Relaxed structures from a DFT study of gaseous SnI3; name: tin triiodide

They can include metastable forms and fragments. An ion may have rearranged or come apart. Learned potentials proposed many of the starting structures.

The neutral form of SnI3 (3 I and 1 Sn atoms, doublet), relaxed in ωB97X-D3(BJ):
4
pbc="F F F"
Sn -0.576 -0.038 -0.389
I 1.381 -1.44 -1.491
I 0.228 2.474 -0.156
I -1.034 -0.996 2.037

The cation of SnI3 (3 I and 1 Sn atoms, charge +1, singlet), relaxed in ωB97X-D3(BJ):
4
pbc="F F F"
Sn -0.005 0 -0.002
I 1.66 -1.423 -1.303
I -0.17 2.499 -0.466
I -1.484 -1.076 1.771

The anion of SnI3 (3 I and 1 Sn atoms, charge -1, singlet), relaxed in ωB97X-D3(BJ):
4
pbc="F F F"
Sn 0.874 0.052 0.583
I 0.849 -1.426 -1.774
I -0.253 2.372 -0.463
I -1.469 -0.998 1.654
